Relaxed surfaces of MgMn2Ti4 (I4/mmm)

Miller indices refer to the conventional cell with roughly a = 3.2 Å, c = 22.5 Å. A slab's termination, or an adsorbate's site, needn't be the most stable one. Unless it was free, the lattice is the bulk crystal's, which may come from another functional.

A (001) slab (2 Mg, 4 Mn and 8 Ti atoms, net moment 0.2 μB), relaxed in r2SCAN with the first 8 atoms held:
14
Lattice="3.262 0 0 0 3.262 0 0 0 35.5314" pbc="T T F"
Ti 1.631 1.631 12.174
Ti 0 0 13.825
Ti 1.631 1.631 15.539
Mn 0 0 16.882
Mg 1.631 1.631 18.649
Mn 0 0 20.416
Ti 1.631 1.631 21.76
Ti 0 0 23.473
Mg 0 0 7.387
Mn 1.631 1.631 9.138
Ti 0 0 10.461
Ti 1.631 1.631 25.106
Ti 0 0 26.819
Mn 1.631 1.631 28.242
